Relaxed structures: amorphous SiO2/HfO2 with an oxide layer of 50% Nd and 50% Ta

Each slab has the added oxide between SiO2 below and HfO2 above. Learned potentials melted, quenched and relaxed it. DFT then relaxed only its middle, for up to 12 steps.

A slab (Hf24Nd4O112Si24Ta4), relaxed in r2SCAN:
168
Lattice="10.5 0 0 0 10.5 0 0 0 30" pbc="T T F"
O 3.506 0.895 5.447
O 6.03 0.002 5.574
O 0.724 1.404 5.597
O 8.492 1.073 5.675
O 3.828 8.836 5.886
Si 4.524 10.298 6.11
Si 2.151 1.126 6.33
O 1.508 7.546 6.447
Si 7.138 0.727 6.52
Si 9.848 1.529 6.454
O 7.426 4.479 6.503
O 4.62 3.964 6.559
O 1.972 4.996 6.656
O 9.909 5.659 6.737
O 9.697 3.078 6.861
Si 2.565 8.672 6.93
O 6.497 2.115 7.09
Si 0.924 6.165 7.121
O 1.912 10.171 7.051
O 2.488 2.455 7.226
Si 6.124 3.7 7.162
Si 3.104 3.962 7.226
Si 8.919 4.444 7.209
O 4.598 0.019 7.748
O 7.571 10.186 7.703
O 9.974 0.565 7.767
O 3.237 8.404 8.404
Si 8.942 10.105 8.585
O 6.092 4.233 8.705
O 3.309 4.565 8.691
O 0.801 6.593 8.69
O 8.658 4.427 8.827
O 9.435 8.549 8.82
Si 4.135 9.627 9.033
Si 0.305 7.942 9.448
O 1.254 9.248 9.526
Si 4.651 4.156 9.649
O 4.412 2.526 9.85
O 5.21 8.962 9.984
O 3.266 0.184 10.089
O 8.841 0.24 10.084
Si 8.413 4.938 10.308
O 7.609 6.346 10.436
O 9.933 5.14 10.837
Si 1.81 9.988 10.847
Si 4.221 1.402 10.942
O 0.273 7.595 11.002
O 0.775 0.679 11.122
O 4.694 4.802 11.095
O 5.636 0.656 11.191
O 7.746 3.944 11.396
O 7.29 8.748 11.381
Si 5.863 9.52 11.384
Si 9.678 0.542 11.45
Si 10.296 6.334 11.842
Si 7.543 7.195 11.837
O 9.33 1.979 12.027
O 2.319 9.195 12.084
O 3.268 1.772 12.184
O 8.965 6.888 12.592
O 9.465 9.9 12.57
Si 8.431 3.15 12.652
O 0.945 5.743 12.794
O 5.149 9.237 12.764
O 6.432 6.706 12.89
Nd 4.976 5.016 13.403
O 7.207 2.605 13.502
O 9.498 4.054 13.552
Si 2.604 2.054 13.673
O 1.515 3.303 13.716
Si 0.51 4.592 13.884
O 4.135 7.143 13.972
Si 9.069 9.441 14.095
O 7.576 8.831 14.195
Nd 2.584 8.827 14.294
O 1.932 0.766 14.371
Ta 5.695 8.207 14.401
O 3.878 2.63 14.511
O 10.338 8.426 14.55
O 9.01 0.3 14.996
O 0.635 5.489 15.231
O 4.679 9.41 15.331
O 6.535 4.352 15.368
O 3.741 5.081 15.529
Nd 7.132 1.908 15.586
O 6.186 7.027 15.906
Nd 0.274 1.139 16.128
Ta 10.421 7.13 16.133
Ta 3.636 3.49 16.301
O 8.885 5.745 16.258
O 1.615 8.046 16.492
Ta 7.132 5.561 16.62
O 9.016 2.529 16.656
O 1.912 2.794 16.714
O 9.023 8.254 16.718
O 5.244 2.585 16.808
O 0.135 6.776 18.161
O 3.644 4.127 18.331
O 7.103 4.276 18.258
O 0.222 1.514 18.424
O 7.041 6.806 18.358
O 3.711 6.864 18.41
O 7.128 1.665 18.486
O 0.162 9.332 18.535
O 3.657 9.355 18.48
O 3.601 1.644 18.631
O 0.145 4.036 18.622
Hf 1.961 8.069 18.6
O 7.087 9.333 18.551
Hf 8.957 2.765 18.681
Hf 8.85 8.16 18.701
Hf 5.346 8.085 18.84
Hf 5.38 2.682 18.86
Hf 1.86 2.77 18.884
Hf 3.635 5.493 19.939
Hf 0.159 0.155 20.041
Hf 3.601 0.173 20.036
Hf 7.173 0.226 20.018
Hf 0.118 5.486 19.958
Hf 7.143 5.466 20.009
O 1.844 6.594 20.065
O 8.895 6.611 20.095
O 8.938 1.335 20.174
O 1.838 1.332 20.345
O 5.407 1.272 20.316
O 5.393 6.611 20.267
O 1.981 4.098 20.447
O 5.402 4.079 20.389
O 8.762 4.075 20.4
O 1.916 9.28 20.421
O 5.345 9.277 20.474
O 8.882 9.332 20.456
O 0.138 5.207 22.118
O 3.623 5.208 22.118
O 7.128 5.207 22.114
O 0.137 10.458 22.122
O 3.632 10.456 22.126
O 7.136 10.457 22.127
O 0.138 2.681 22.32
O 3.635 2.68 22.318
O 7.139 2.682 22.316
O 0.131 7.932 22.313
O 3.631 7.932 22.319
O 7.132 7.931 22.31
Hf 1.886 3.798 22.606
Hf 5.385 3.797 22.6
Hf 8.889 3.796 22.602
Hf 1.881 9.049 22.606
Hf 5.383 9.049 22.61
Hf 8.883 9.049 22.606
Hf 0.137 1.21 23.71
Hf 3.636 1.211 23.709
Hf 7.138 1.214 23.709
Hf 0.131 6.463 23.703
Hf 3.629 6.459 23.703
Hf 7.13 6.461 23.698
O 1.888 2.361 24.136
O 5.389 2.361 24.129
O 8.886 2.361 24.136
O 1.882 5.169 24.08
O 5.378 5.168 24.069
O 8.882 5.17 24.07
O 1.878 7.611 24.133
O 5.383 7.608 24.131
O 8.879 7.611 24.13
O 1.884 10.418 24.081
O 5.385 10.419 24.082
O 8.89 10.418 24.079

A slab (Hf24Nd4O112Si24Ta4), relaxed in r2SCAN:
168
Lattice="10.5 0 0 0 10.5 0 0 0 29" pbc="T T F"
O 4.682 3.587 5.011
O 3.889 1.062 5.095
O 7.399 4.626 5.123
O 5.248 6.187 5.088
O 4.439 8.883 5.185
O 2.062 2.992 5.448
O 0.279 1.008 5.528
Si 5.783 4.693 5.506
Si 3.622 2.554 5.734
O 9.86 3.636 5.699
O 8.658 9.953 5.784
O 9.553 6.292 5.857
Si 5.192 7.603 5.883
Si 4.602 10.347 5.892
Si 0.587 2.57 6.02
Si 8.778 4.847 6.023
O 6.201 0.14 6.06
O 6.732 8.081 6.16
O 0.325 8.695 6.295
Si 10.162 10.208 6.325
Si 7.301 9.563 6.563
Si 10.303 7.266 6.948
O 5.727 4.439 7.099
O 4.367 7.405 7.253
O 3.867 2.398 7.354
O 4.069 10.345 7.438
O 0.714 2.523 7.635
O 8.222 4.952 7.57
O 1.017 6.368 7.564
O 10.142 0.188 7.879
O 9.318 7.638 8.193
O 7.586 9.566 8.165
Si 6.739 4.906 8.256
Si 4.22 1.172 8.38
Si 10.347 1.604 8.646
Si 4.479 6.776 8.727
O 8.893 2.251 8.839
O 5.942 6.128 8.893
O 3.142 5.937 9.063
Si 1.517 6.13 9.102
O 5.566 1.487 9.176
Si 8.497 8.642 9.158
O 3.071 1.001 9.494
O 7.022 3.943 9.534
O 0.774 4.911 9.844
O 1.141 7.444 9.948
O 4.658 7.988 9.857
O 0.555 1.406 10.057
Si 8.168 2.949 10.111
O 7.394 8.009 10.158
O 9.644 9.242 10.153
Si 1.928 0.751 10.568
Si 5.962 8.494 10.741
Si 5.939 1.213 10.752
Si 0.485 8.621 10.818
O 1.745 9.662 10.833
O 5.872 10.104 10.873
O 7.433 1.788 10.969
O 9.305 3.633 11.012
Si 0.107 4.55 11.306
O 4.944 1.952 11.782
O 2.249 1.315 12.005
O 1.3 3.803 12.116
O 10.027 5.833 12.078
O 5.707 7.97 12.238
O 0.29 8.23 12.361
Nd 3.355 8.396 12.823
Si 1.74 2.502 12.995
O 2.551 6.381 13.188
Si 9.937 7.047 13.177
Si 4.718 1.989 13.418
O 6.274 5.598 13.425
O 8.432 7.59 13.45
O 0.452 2.022 13.795
O 3.192 2.644 13.807
O 4.961 0.503 13.95
O 5.726 3.039 14.116
Ta 6.521 7.376 14.055
O 8.637 4.097 14.406
O 0.142 6.678 14.558
O 4.742 7.831 14.615
O 2.928 9.45 14.715
Ta 6.888 4.408 14.845
Ta 2.003 5.857 14.881
O 0.294 9.805 14.88
O 6.773 9.128 14.988
O 1.099 4.223 15.256
Hf 9.956 2.839 15.362
O 8.407 1.525 15.603
O 3.683 5.306 15.687
O 6.983 6.316 15.722
Hf 4.885 9.778 15.659
Nd 8.762 9.757 15.77
Ta 1.728 10.389 15.879
O 2.063 7.261 16.185
O 3.507 0.731 16.292
O 0.946 1.645 16.312
O 6.798 3.625 16.544
Nd 3.216 3.036 16.573
O 6.124 0.249 17.276
Hf 3.651 6.651 17.414
O 4.7 8.516 17.381
Hf 7.378 1.901 17.463
O 9.454 2.947 17.496
O 8.778 8.157 17.483
O 1.303 9.847 17.617
O 2.146 5.074 17.768
O 8.886 5.493 17.802
Nd 0.31 6.789 17.83
O 8.97 0.365 17.928
Hf 7.29 6.65 17.901
O 5.418 5.793 17.989
O 4.838 2.893 18.167
Hf 0.274 1.534 18.38
O 2.121 2.379 18.523
O 2.545 7.515 18.848
Hf 5.537 9.72 19.062
O 7.341 2.94 19.202
O 6.946 8.222 19.176
Hf 8.976 4.145 19.346
Hf 8.811 9.35 19.324
Hf 5.515 4.224 19.355
Hf 1.841 4.106 19.489
O 0 8.221 19.533
Hf 1.858 9.219 19.504
O 0.025 2.886 19.807
O 0.222 5.396 19.807
O 7.269 5.47 19.791
O 3.682 10.233 19.754
O 0.232 0.166 19.89
O 7.147 0.16 19.858
O 3.685 4.996 19.926
O 1.923 4.172 21.526
O 5.422 4.172 21.525
O 8.917 4.174 21.528
O 1.933 9.422 21.522
O 5.434 9.422 21.527
O 8.928 9.424 21.523
O 1.926 1.452 21.716
O 5.427 1.45 21.723
O 8.926 1.454 21.719
O 1.927 6.701 21.72
O 5.429 6.701 21.722
O 8.928 6.702 21.721
Hf 0.176 0.339 22.002
Hf 3.676 0.338 22.006
Hf 7.177 0.337 22.009
Hf 0.176 5.588 22.009
Hf 3.677 5.588 22.007
Hf 7.176 5.587 22.01
Hf 1.923 2.923 23.109
Hf 5.423 2.925 23.111
Hf 8.923 2.924 23.113
Hf 1.93 8.176 23.108
Hf 5.431 8.175 23.112
Hf 8.93 8.175 23.109
O 0.175 1.776 23.533
O 3.671 1.78 23.532
O 7.175 1.777 23.537
O 0.169 4.219 23.482
O 3.672 4.223 23.483
O 7.167 4.22 23.486
O 0.18 7.029 23.536
O 3.679 7.031 23.532
O 7.181 7.027 23.537
O 0.179 9.471 23.475
O 3.681 9.473 23.483
O 7.182 9.471 23.485

A slab (Hf24Nd4O112Si24Ta4), relaxed in r2SCAN:
168
Lattice="10.5 0 0 0 10.5 0 0 0 30" pbc="T T F"
O 6.951 3.549 5.444
O 6.337 0.711 5.514
O 4.456 2.57 5.815
O 8.089 6.135 5.77
O 9.718 8.455 5.827
Si 6.037 2.273 5.956
O 7.079 8.586 5.997
O 1.895 8.942 5.979
O 0.237 0.528 6.121
Si 7.242 4.876 6.417
Si 8.378 7.651 6.362
Si 0.393 9.435 6.42
Si 6.135 9.835 6.436
O 2.039 2.406 6.452
O 3.613 6.975 6.506
O 4.548 9.423 6.486
O 5.799 5.492 6.81
Si 3.227 8.515 6.834
O 9.952 2.892 6.942
Si 0.662 1.818 7.027
Si 3.451 2.865 7.071
O 3.433 4.455 7.353
Si 4.321 5.8 7.377
O 6.229 2.314 7.554
O 8.01 4.345 7.761
O 8.595 7.397 7.95
O 6.647 10.227 7.933
O 0.296 9.447 8.034
Si 8.977 3.139 8.225
O 2.76 8.645 8.408
O 3.767 2.085 8.488
Si 6.831 1.205 8.554
O 0.946 1.65 8.638
O 8.358 1.677 8.656
O 4.397 6.359 8.873
Si 1.286 8.733 9.095
O 0.512 7.299 9.272
O 9.849 3.757 9.422
Si 9.342 7.346 9.405
O 5.819 1.142 9.835
Si 4.358 1.856 9.976
Si 1.415 1.043 10.114
O 8.88 6.031 10.244
O 1.305 9.897 10.246
O 8.931 8.664 10.276
O 7.543 3.681 10.528
Si 4.426 6.393 10.495
O 2.987 1.291 10.628
Si 8.999 4.465 10.589
O 5.698 5.422 10.778
O 4.82 3.041 11.037
O 4.948 7.863 10.974
O 0.475 1.849 11.153
Si 6.145 3.988 11.263
O 3.165 6.032 11.449
Si 8.568 8.937 11.85
O 9.681 4.072 11.99
O 6.973 9.066 12.039
Si 0.287 2.931 12.371
Si 5.732 8.095 12.37
O 0.821 6.306 12.599
O 8.983 7.575 12.624
O 9.244 10.217 12.559
O 1.712 3.65 12.684
O 6.578 3.989 12.863
O 1.942 0.595 13.1
O 6.2 6.692 13.051
O 5.305 0.922 13.193
Ta 2.495 5.616 13.318
Si 10.307 7.211 13.447
O 4.328 4.781 13.473
O 4.792 8.808 13.477
O 10.105 2.061 13.604
Nd 3.53 2.302 13.663
Si 5.859 5.266 13.731
Ta 0.334 0.175 13.76
O 0.47 8.636 13.929
Si 5.081 10.188 14.242
Nd 7.287 1.885 14.383
O 2.643 6.985 14.497
O 9.798 6.263 14.69
O 2.396 4.382 15.02
O 6.462 10.263 15.127
O 6.426 5.222 15.221
O 3.843 10.485 15.27
O 5.134 2.533 15.414
O 0.803 0.214 15.543
O 8.73 0.648 16.004
O 7.14 7.715 16.047
Nd 1.71 8.727 16.13
O 7.905 3.206 16.181
Ta 8.7 6.717 16.186
O 0.484 3.244 16.532
O 9.604 8.291 16.487
Hf 7.694 9.531 16.721
Ta 2.185 4.012 16.814
Hf 5.852 3.989 16.782
Hf 9.359 2.22 17.059
Hf 4.487 0.756 17.175
O 4.032 4.654 17.357
O 2.935 2.246 17.51
O 8.873 5.716 17.717
O 3.178 9.671 17.664
O 5.859 2.193 17.789
O 5.993 9.872 17.758
O 1.52 5.401 17.931
O 6.387 5.114 18.424
O 0.896 8.768 18.612
O 8.343 1.917 18.739
O 8.18 8.955 18.683
O 0.629 1.911 18.874
O 4.34 0.769 19.3
O 4.508 8.022 19.477
Hf 2.719 8.993 19.508
Hf 2.658 2.018 19.562
Hf 8.027 5.42 19.605
Nd 4.414 5.507 19.731
Hf 6.275 8.947 19.664
Hf 6.019 2.037 19.781
Hf 0.717 5.489 19.807
Hf 9.861 8.832 19.833
O 9.673 4.17 19.878
O 4.36 3.224 19.959
O 9.671 6.811 20.061
Hf 9.706 2.014 20.18
O 1.919 3.86 20.339
O 2.103 7.051 20.319
O 7.021 7.121 20.332
O 2.1 0.186 20.398
O 6.787 0.23 20.412
O 7.154 3.668 20.426
O 9.56 0.11 20.563
O 0.529 1.939 21.982
O 5.778 1.94 21.988
O 0.529 5.44 21.983
O 5.779 5.439 21.989
O 0.53 8.939 21.984
O 5.78 8.939 21.988
O 3.057 1.934 22.183
O 8.305 1.935 22.184
O 3.057 5.435 22.182
O 8.306 5.435 22.183
O 3.058 8.935 22.18
O 8.307 8.934 22.184
Hf 1.945 0.184 22.467
Hf 7.194 0.183 22.473
Hf 1.944 3.685 22.466
Hf 7.193 3.685 22.472
Hf 1.944 7.184 22.466
Hf 7.193 7.185 22.472
Hf 4.53 1.933 23.573
Hf 9.782 1.934 23.567
Hf 4.529 5.434 23.572
Hf 9.781 5.434 23.569
Hf 4.529 8.933 23.571
Hf 9.782 8.933 23.57
O 0.576 0.188 23.94
O 5.825 0.186 23.945
O 0.576 3.686 23.939
O 5.825 3.686 23.946
O 0.577 7.187 23.941
O 5.825 7.187 23.946
O 3.385 0.184 23.995
O 8.637 0.184 23.996
O 3.384 3.685 23.994
O 8.636 3.685 23.994
O 3.384 7.184 23.994
O 8.636 7.184 23.997

A slab (Hf24Nd4O112Si24Ta4), relaxed in r2SCAN:
168
Lattice="10.5 0 0 0 10.5 0 0 0 30" pbc="T T F"
O 7.549 8.555 5.386
O 10.416 8.448 5.522
O 9.002 6.321 5.567
O 5.518 10.246 5.73
O 6.22 2.295 5.917
Si 8.935 7.883 5.927
O 3.552 1.296 6.027
O 8.865 1.651 6.11
O 2.268 9.375 6.139
O 2.024 6.709 6.179
O 0.997 1.225 6.256
O 0.493 4.634 6.325
Si 5.123 1.172 6.407
O 8.237 4.099 6.377
Si 1.264 8.144 6.426
Si 6.49 9.203 6.465
Si 7.66 2.62 6.629
Si 9.44 5.14 6.595
Si 2.34 0.419 6.661
Si 1.809 5.321 7.046
Si 10.136 1.412 7.08
O 3.163 4.462 7.348
O 5.609 8.139 7.32
O 8.773 8.165 7.535
O 7.305 10.165 7.513
O 9.89 0.076 7.959
O 5.156 1.197 8.045
O 0.75 8.021 7.975
O 10.246 2.674 8.109
O 9.471 5.821 8.073
O 7.465 2.416 8.233
Si 8.641 9.618 8.237
O 2.434 0.303 8.271
O 1.423 5.681 8.599
O 5.323 3.706 8.745
Si 4.047 4.688 8.74
O 4.529 6.225 8.751
Si 0.167 6.698 8.771
Si 5.025 7.752 8.796
Si 6.013 2.256 8.942
O 3.753 8.69 9.212
Si 2.977 10.065 9.648
Si 0.005 2.49 9.719
O 8.332 9.481 9.8
O 6.216 7.88 9.88
O 1.596 2.718 9.969
O 10.151 1.015 10.25
O 3.39 4.493 10.215
O 10.211 7.154 10.206
O 6.228 1.751 10.436
O 4.075 0.344 10.595
O 1.687 9.905 10.644
O 9.653 3.473 10.68
Si 7.262 8.739 10.741
Si 2.355 3.633 11.076
Si 0.473 0.228 11.391
Si 5.451 0.69 11.377
O 6.396 9.824 11.616
Si 9.593 7.04 11.681
O 8.133 7.823 11.749
O 1.214 4.486 11.867
Si 10.107 4.2 12.063
O 9.2 5.537 12.069
O 3.189 2.72 12.182
O 9.954 9.926 12.317
O 1.012 1.405 12.392
O 0.163 7.58 12.725
O 5.455 1.26 12.87
Si 2.322 1.75 13.249
O 9.784 3.517 13.496
O 6.678 4.671 13.481
O 2.987 0.41 13.803
Ta 9.807 8.847 13.959
O 3.7 5.041 14.067
Nd 5.089 3.189 14.188
Nd 6.413 10.061 14.285
O 6.058 7.498 14.379
O 2.153 2.756 14.501
O 8.711 7.392 14.459
O 2.576 7.741 14.483
Ta 7.306 6.008 14.558
O 0.668 5.354 14.746
O 8.646 10.204 14.699
Si 10.057 4.193 14.985
Ta 2.528 5.954 15.083
O 0.537 9.3 15.243
Hf 2.638 9.561 15.335
O 6.33 1.51 15.624
O 8.688 4.853 15.602
O 4.672 9.466 15.572
O 10.487 2.944 15.98
O 6.303 5.674 16.105
Hf 5.282 7.603 16.295
O 3.941 2.54 16.404
O 1.678 0.83 16.45
Ta 2.018 2.679 16.472
Nd 9.849 0.586 16.599
O 2.103 4.649 16.636
O 3.653 6.434 16.568
O 7.055 8.554 16.784
O 2.816 8.865 17.157
Hf 5.386 1.485 17.358
Nd 7.436 5.063 18.085
O 0.203 9.672 18.221
O 6.268 3.021 18.296
O 5.736 6.883 18.346
O 5.654 10.186 18.33
O 1.447 3.141 18.41
O 0.695 6.631 18.399
Hf 2.154 5.186 18.624
Hf 1.816 8.501 18.749
O 9.52 1.588 18.761
Hf 7.064 8.59 18.758
O 4.076 1.663 19.085
O 8.34 7.037 19.145
O 3.859 4.6 19.506
O 9.192 4.558 19.46
O 3 6.933 19.453
O 8.188 9.865 19.694
Hf 10.473 2.997 19.796
O 2.881 9.683 19.88
Hf 5.152 3.103 20.035
Hf 10.01 6.44 20.01
Hf 10.027 10.312 19.992
Hf 4.807 6.485 20.071
Hf 4.653 10.383 20.08
O 1.016 4.901 20.437
O 6.175 4.933 20.477
O 0.426 8.36 20.495
O 5.73 8.419 20.457
O 0.761 1.347 20.64
O 6.021 1.384 20.67
O 4.812 3.142 22.198
O 10.065 3.146 22.188
O 4.814 6.639 22.198
O 10.065 6.638 22.188
O 4.817 10.139 22.196
O 10.068 10.138 22.188
O 2.092 3.134 22.39
O 7.339 3.138 22.393
O 2.092 6.634 22.392
O 7.341 6.637 22.393
O 2.095 10.135 22.387
O 7.342 10.137 22.389
Hf 0.982 1.383 22.672
Hf 6.229 1.386 22.682
Hf 0.979 4.884 22.675
Hf 6.227 4.888 22.683
Hf 0.982 8.383 22.673
Hf 6.23 8.387 22.681
Hf 3.563 3.133 23.782
Hf 8.817 3.137 23.776
Hf 3.564 6.633 23.782
Hf 8.818 6.635 23.777
Hf 3.565 10.133 23.779
Hf 8.819 10.136 23.773
O 10.112 1.389 24.142
O 10.111 4.889 24.149
O 10.112 8.386 24.144
O 2.418 1.382 24.203
O 4.86 1.387 24.153
O 7.673 1.386 24.203
O 2.417 4.882 24.205
O 4.858 4.888 24.156
O 7.67 4.887 24.206
O 2.418 8.385 24.203
O 4.86 8.386 24.153
O 7.672 8.388 24.204

A slab (Hf24Nd4O112Si24Ta4), relaxed in r2SCAN:
168
Lattice="10.5 0 0 0 10.5 0 0 0 30" pbc="T T F"
O 5.884 4.93 5.437
O 6.747 2.186 5.523
O 7.482 9.965 5.589
O 4.007 6.961 5.722
O 6.456 7.503 5.735
O 4.28 2.982 5.886
O 2.08 8.963 5.93
O 2.395 1.121 6.005
Si 5.82 3.424 6.093
O 1.711 3.65 6.089
O 1.597 6.34 6.059
Si 5.43 6.338 6.165
Si 7.099 0.85 6.39
Si 2.645 7.499 6.411
O 8.898 7.745 6.448
Si 7.484 8.54 6.401
Si 2.865 2.581 6.526
O 9.919 5.189 6.509
Si 1.023 4.974 6.7
Si 1.762 10.338 6.76
O 0.201 0.15 7.089
O 5.765 0.5 7.289
Si 9.241 6.435 7.338
O 8.332 1.097 7.41
O 6.34 3.605 7.634
O 5.428 6.012 7.78
O 7.07 8.876 7.949
O 7.943 5.783 8.029
O 2.886 7.628 8.016
O 3.097 2.569 8.126
Si 9.657 0.679 8.22
O 2.472 10.2 8.204
O 1.308 4.886 8.302
Si 6.574 5.019 8.417
O 10.321 6.966 8.459
Si 6.027 9.979 8.54
Si 3.154 8.936 8.938
O 10.076 2.051 9.014
O 4.735 9.194 9.068
O 9.44 10.044 9.338
Si 0.57 5.835 9.397
Si 3.219 3.142 9.599
O 3.838 4.603 9.762
O 6.231 0.274 9.986
O 6.329 5.069 10.029
O 4.366 2.2 10.237
O 1.746 3.189 10.245
O 9.979 5.116 10.342
Si 0.503 2.151 10.394
O 1.744 6.285 10.357
O 2.757 8.631 10.442
O 7.942 8.402 10.783
Si 9.173 9.426 10.843
Si 4.914 5.057 10.892
O 1.349 0.874 10.966
Si 5.202 1.103 11.03
O 4.301 6.628 11.164
Si 2.74 7.182 11.176
O 0.077 8.754 11.35
O 9.988 2.769 11.493
Nd 5.929 8.454 11.633
O 3.964 0.173 11.671
Si 10.005 4.372 11.793
O 8.779 0.149 11.865
Si 2.43 0.664 12.21
O 6.138 1.58 12.222
O 4.98 4.299 12.268
O 8.681 4.805 12.612
O 2.187 7.519 12.626
O 0.805 4.643 12.69
Si 0.916 8.597 12.752
O 2.706 2.031 13.083
O 6.548 6.889 13.083
O 1.73 9.99 13.067
Ta 7.719 0.354 13.478
O 6.327 9.67 13.468
O 10.436 7.942 13.802
Ta 7.648 5.724 13.896
Nd 5.153 2.796 14.006
Hf 1.576 3.523 14.12
O 7.331 1.831 14.59
O 6.54 4.497 14.765
O 8.846 10.162 14.753
O 0.339 2.378 14.893
O 3.32 3.972 15.245
O 8.534 6.406 15.333
O 1.22 5.284 15.447
Nd 0.098 7.32 15.842
O 1.304 9.276 15.855
O 3.442 6.64 15.972
Nd 9.361 1.328 16.205
Si 2.684 5.185 16.167
O 3.703 0.515 16.393
O 5.698 2.589 16.66
Hf 6.835 4.189 16.813
O 8.744 3.615 16.872
O 5.964 6.07 16.989
Ta 4.694 7.389 17.238
O 5.588 9.023 17.151
Ta 2.19 10.184 17.153
Hf 5.557 0.678 17.343
O 0.429 0.384 17.764
O 2.542 4.987 17.756
O 7.553 0.742 17.906
O 2.948 8.577 17.921
O 0.654 2.917 18.542
Hf 9.343 3.825 18.835
O 7.188 4.258 18.81
O 2.609 0.731 18.904
O 4.539 7.008 19.099
O 0.608 7.962 19.093
O 5.317 0.891 19.257
O 7.937 7.738 19.431
O 10.44 5.222 19.499
Hf 1.929 4.29 19.55
Hf 0.553 1.091 19.725
O 3.964 3.829 19.765
Hf 7.608 0.84 19.909
O 9.214 2.13 19.934
Hf 2.512 7.955 19.875
O 9.446 10.136 20.098
Hf 6.051 7.897 20.229
Hf 5.761 4.214 20.273
Hf 9.612 8.192 20.281
O 4.223 9.161 20.411
Hf 3.713 0.552 20.502
O 2.175 6.13 20.636
O 1.817 2.429 20.75
O 1.764 9.76 20.747
O 6.724 2.523 20.779
O 6.488 6.044 20.813
O 6.871 9.67 20.794
O 0.242 0.85 22.364
O 5.493 0.847 22.366
O 0.238 4.337 22.375
O 5.489 4.337 22.369
O 0.24 7.836 22.364
O 5.491 7.838 22.362
O 2.766 0.84 22.555
O 8.017 0.844 22.563
O 2.763 4.336 22.569
O 8.014 4.341 22.572
O 2.762 7.834 22.553
O 8.014 7.842 22.56
Hf 1.651 9.588 22.841
Hf 6.901 9.592 22.85
Hf 1.647 2.587 22.854
Hf 6.898 2.591 22.856
Hf 1.646 6.085 22.854
Hf 6.899 6.09 22.851
Hf 4.232 0.837 23.946
Hf 9.486 0.841 23.949
Hf 4.231 7.835 23.941
Hf 9.482 7.84 23.947
Hf 4.234 4.335 23.951
Hf 9.482 4.34 23.958
O 0.274 2.587 24.328
O 5.522 2.589 24.326
O 0.273 6.092 24.325
O 5.522 6.089 24.318
O 0.274 9.592 24.309
O 5.522 9.588 24.313
O 3.083 2.583 24.38
O 8.335 2.59 24.385
O 3.084 6.09 24.377
O 8.333 6.095 24.379
O 3.084 9.585 24.367
O 8.335 9.591 24.378
